Relaxed surfaces of Sc3SbGe6Te12 (P-1)

Miller indices refer to the conventional cell with roughly a = 7.3 Å, b = 7.3 Å, c = 13.9 Å, alpha = 95.2°, beta = 79.8°, gamma = 119.6°. A slab's termination, or an adsorbate's site, needn't be the most stable one. Unless it was free, the lattice is the bulk crystal's, which may come from another functional.

A (10-1) slab with CO added as an adsorbate (1 C, 12 Ge, 1 O, 2 Sb, 6 Sc and 24 Te atoms), relaxed in r2SCAN+rVV10 with the first 22 atoms held:
46
Lattice="7.2828 0 0 -2.3907 16.1212 0 0 0 25.6598" pbc="T T F"
Te 2.521 12.171 6.189
Te 1.348 8.378 6.264
Ge 4.683 13.511 7.134
Ge 2.457 6.132 7.346
Sc 3.55 9.773 7.362
Te 4.893 7.198 7.707
Te -1.147 11.24 7.855
Te 3.61 3.114 8.022
Te 0.122 15.285 7.963
Ge 0.319 8.655 8.815
Sc 1.309 12.727 8.754
Ge 4.511 0.756 8.938
Sb 6.033 4.57 8.872
Te 3.748 14.132 9.654
Te 0.076 2.017 9.83
Te 1.327 6.216 9.932
Te 2.417 10.184 9.86
Ge 5.138 11.743 10.491
Ge 2.354 3.39 10.64
Sc -1.084 15.542 10.569
Te 0.103 13.066 11.425
Te 3.606 0.903 11.623
Te 4.99 5.16 11.537
Te -1.173 9.102 11.718
Ge 6.246 2.672 12.525
Sc 0.01 6.642 12.588
Ge 1.074 10.437 12.663
Te 4.897 15.965 13.238
Te 1.25 4.045 13.333
Te 3.783 11.982 13.279
Te 2.474 8.044 13.478
Ge 4.111 5.314 14.223
Sb 2.568 1.505 14.276
Ge -1.421 13.501 14.349
Sc 4.899 9.46 14.39
Te 5.001 2.945 15.138
Te 6.112 6.902 15.202
Te 0.081 10.927 15.291
Te 1.323 14.979 15.412
Sc 2.658 12.396 15.842
Ge 3.746 16.049 15.817
Ge 1.531 8.647 15.997
Te 4.878 13.798 16.911
Te 3.707 9.955 16.972
C 1.695 12.673 17.962
O 1.264 12.81 18.997

A (10-1) slab with CO added as an adsorbate (1 C, 12 Ge, 1 O, 2 Sb, 6 Sc and 24 Te atoms), relaxed in r2SCAN+rVV10 with the first 22 atoms held:
46
Lattice="7.2828 0 0 -2.3907 16.1212 0 0 0 25.6598" pbc="T T F"
Te 2.521 12.171 6.189
Te 1.348 8.378 6.264
Ge 4.683 13.511 7.134
Ge 2.457 6.132 7.346
Sc 3.55 9.773 7.362
Te 4.893 7.198 7.707
Te -1.147 11.24 7.855
Te 3.61 3.114 8.022
Te 0.122 15.285 7.963
Ge 0.319 8.655 8.815
Sc 1.309 12.727 8.754
Ge 4.511 0.756 8.938
Sb 6.033 4.57 8.872
Te 3.748 14.132 9.654
Te 0.076 2.017 9.83
Te 1.327 6.216 9.932
Te 2.417 10.184 9.86
Ge 5.138 11.743 10.491
Ge 2.354 3.39 10.64
Sc -1.084 15.542 10.569
Te 0.103 13.066 11.425
Te 3.606 0.903 11.623
Te 4.992 5.158 11.534
Te -1.174 9.104 11.725
Ge 6.252 2.671 12.522
Sc 0.014 6.636 12.587
Ge 1.079 10.433 12.655
Te 4.912 15.958 13.238
Te 1.255 4.045 13.33
Te 3.757 11.985 13.343
Te 2.48 8.04 13.472
Ge 4.109 5.305 14.217
Sb 2.577 1.488 14.286
Ge -1.407 13.492 14.344
Sc 4.906 9.448 14.398
Te 5.005 2.941 15.137
Te 6.114 6.889 15.202
Te 0.082 10.916 15.282
Te 1.352 14.965 15.327
Ge 3.755 16.044 15.801
Sc 2.658 12.388 15.905
Ge 1.53 8.637 15.989
Te 4.893 13.805 16.909
Te 3.708 9.937 16.976
O 1.513 12.67 18.106
C 0.901 12.839 19.043

A (10-1) slab with CO added as an adsorbate (1 C, 12 Ge, 1 O, 2 Sb, 6 Sc and 24 Te atoms), relaxed in r2SCAN+rVV10 with the first 22 atoms held:
46
Lattice="7.2828 0 0 -2.3907 16.1212 0 0 0 25.6598" pbc="T T F"
Te 2.521 12.171 6.189
Te 1.348 8.378 6.264
Ge 4.683 13.511 7.134
Ge 2.457 6.132 7.346
Sc 3.55 9.773 7.362
Te 4.893 7.198 7.707
Te -1.147 11.24 7.855
Te 3.61 3.114 8.022
Te 0.122 15.285 7.963
Ge 0.319 8.655 8.815
Sc 1.309 12.727 8.754
Ge 4.511 0.756 8.938
Sb 6.033 4.57 8.872
Te 3.748 14.132 9.654
Te 0.076 2.017 9.83
Te 1.327 6.216 9.932
Te 2.417 10.184 9.86
Ge 5.138 11.743 10.491
Ge 2.354 3.39 10.64
Sc -1.084 15.542 10.569
Te 0.103 13.066 11.425
Te 3.606 0.903 11.623
Te 5.029 5.095 11.461
Te -1.205 9.095 11.737
Ge 6.226 2.636 12.513
Sc 0.013 6.619 12.548
Ge 1.038 10.451 12.661
Te 4.875 15.945 13.231
Te 1.232 4.035 13.336
Te 3.772 11.971 13.297
Te 2.434 8.031 13.533
Sb 2.565 1.493 14.299
Ge 3.984 5.353 14.332
Ge -1.412 13.528 14.341
Sc 4.876 9.439 14.408
Te 4.94 2.923 15.202
Te 6.092 6.878 15.2
Te 0.035 10.954 15.297
Te 1.276 14.937 15.411
Sc 2.643 12.398 15.794
Ge 3.699 16.024 15.801
Ge 1.464 8.693 16.033
C 3.158 5.51 16.335
Te 4.836 13.8 16.894
Te 3.65 9.985 16.976
O 2.54 5.521 17.282

A (10-1) slab with CO added as an adsorbate (1 C, 12 Ge, 1 O, 2 Sb, 6 Sc and 24 Te atoms), relaxed in r2SCAN+rVV10 with the first 22 atoms held:
46
Lattice="7.2828 0 0 -2.3907 16.1212 0 0 0 25.6598" pbc="T T F"
Te 2.521 12.171 6.189
Te 1.348 8.378 6.264
Ge 4.683 13.511 7.134
Ge 2.457 6.132 7.346
Sc 3.55 9.773 7.362
Te 4.893 7.198 7.707
Te -1.147 11.24 7.855
Te 3.61 3.114 8.022
Te 0.122 15.285 7.963
Ge 0.319 8.655 8.815
Sc 1.309 12.727 8.754
Ge 4.511 0.756 8.938
Sb 6.033 4.57 8.872
Te 3.748 14.132 9.654
Te 0.076 2.017 9.83
Te 1.327 6.216 9.932
Te 2.417 10.184 9.86
Ge 5.138 11.743 10.491
Ge 2.354 3.39 10.64
Sc -1.084 15.542 10.569
Te 0.103 13.066 11.425
Te 3.606 0.903 11.623
Te 4.993 5.14 11.541
Te -1.172 9.098 11.717
Ge 6.236 2.659 12.542
Sc 0.013 6.621 12.569
Ge 1.071 10.444 12.662
Te 4.895 15.946 13.243
Te 1.248 4.034 13.332
Te 3.792 11.977 13.293
Te 2.5 8.041 13.405
Sb 2.575 1.486 14.28
Ge 4.059 5.349 14.275
Sc 4.927 9.442 14.384
Ge -1.377 13.476 14.363
Te 4.978 2.952 15.155
Te 6.128 6.893 15.194
Te 0.083 10.897 15.305
Te 1.3 14.939 15.44
Sc 2.659 12.38 15.791
Ge 3.734 16.003 15.814
Ge 1.607 8.548 15.916
C 2.51 6.196 16.485
Te 3.678 9.938 16.949
Te 4.854 13.758 16.904
O 2.232 5.475 17.317

A (10-1) slab (12 Ge, 2 Sb, 6 Sc and 24 Te atoms), relaxed in HSE06+D4 with the first 22 atoms held:
44
Lattice="7.2828 0 0 -2.3907 16.1212 0 0 0 25.6598" pbc="T T F"
Te 2.521 12.171 6.189
Te 1.348 8.378 6.264
Ge 4.683 13.511 7.134
Ge 2.457 6.132 7.346
Sc 3.55 9.773 7.362
Te 4.893 7.198 7.707
Te -1.147 11.24 7.855
Te 3.61 3.114 8.022
Te 0.122 15.285 7.963
Ge 0.319 8.655 8.815
Sc 1.309 12.727 8.754
Ge 4.511 0.756 8.938
Sb 6.033 4.57 8.872
Te 3.748 14.132 9.654
Te 0.076 2.017 9.83
Te 1.327 6.216 9.932
Te 2.417 10.184 9.86
Ge 5.138 11.743 10.491
Ge 2.354 3.39 10.64
Sc -1.084 15.542 10.569
Te 0.103 13.066 11.425
Te 3.606 0.903 11.623
Te 4.983 5.173 11.467
Te -1.228 9.091 11.685
Ge 6.209 2.658 12.463
Sc -0.006 6.637 12.522
Ge 1.021 10.415 12.62
Te 3.705 11.964 13.22
Te 4.844 15.988 13.153
Te 1.176 4.033 13.301
Te 2.434 8.041 13.387
Sb 2.543 1.495 14.217
Ge 4.06 5.283 14.17
Sc 4.849 9.446 14.318
Ge -1.504 13.518 14.281
Te 4.942 2.916 15.075
Te 6.066 6.896 15.108
Te 0.022 10.87 15.252
Te 1.3 14.965 15.29
Sc 2.568 12.375 15.708
Ge 3.703 16.026 15.746
Ge 1.478 8.605 15.908
Te 4.757 13.752 16.831
Te 3.623 9.986 16.855

A (10-1) slab with CO added as an adsorbate (1 C, 12 Ge, 1 O, 2 Sb, 6 Sc and 24 Te atoms), relaxed in HSE06+D4 with the first 22 atoms held:
46
Lattice="7.2828 0 0 -2.3907 16.1212 0 0 0 25.6598" pbc="T T F"
Te 2.521 12.171 6.189
Te 1.348 8.378 6.264
Ge 4.683 13.511 7.134
Ge 2.457 6.132 7.346
Sc 3.55 9.773 7.362
Te 4.893 7.198 7.707
Te -1.147 11.24 7.855
Te 3.61 3.114 8.022
Te 0.122 15.285 7.963
Ge 0.319 8.655 8.815
Sc 1.309 12.727 8.754
Ge 4.511 0.756 8.938
Sb 6.033 4.57 8.872
Te 3.748 14.132 9.654
Te 0.076 2.017 9.83
Te 1.327 6.216 9.932
Te 2.417 10.184 9.86
Ge 5.138 11.743 10.491
Ge 2.354 3.39 10.64
Sc -1.084 15.542 10.569
Te 0.103 13.066 11.425
Te 3.606 0.903 11.623
Te 4.976 5.172 11.465
Te -1.224 9.091 11.662
Ge 6.205 2.657 12.462
Sc -0.015 6.642 12.515
Ge 1.021 10.421 12.613
Te 3.693 11.954 13.202
Te 4.843 16.005 13.153
Te 1.174 4.037 13.304
Te 2.435 8.034 13.372
Sb 2.531 1.51 14.207
Ge 4.052 5.291 14.164
Sc 4.839 9.45 14.297
Ge -1.543 13.513 14.281
Te 4.936 2.922 15.068
Te 6.06 6.897 15.098
Te 0.024 10.853 15.239
Te 1.309 14.971 15.26
Sc 2.554 12.37 15.744
Ge 3.698 16.039 15.752
Ge 1.488 8.59 15.897
Te 3.641 9.95 16.852
Te 4.755 13.761 16.85
C 1.565 12.665 17.857
O 1.12 12.813 18.877
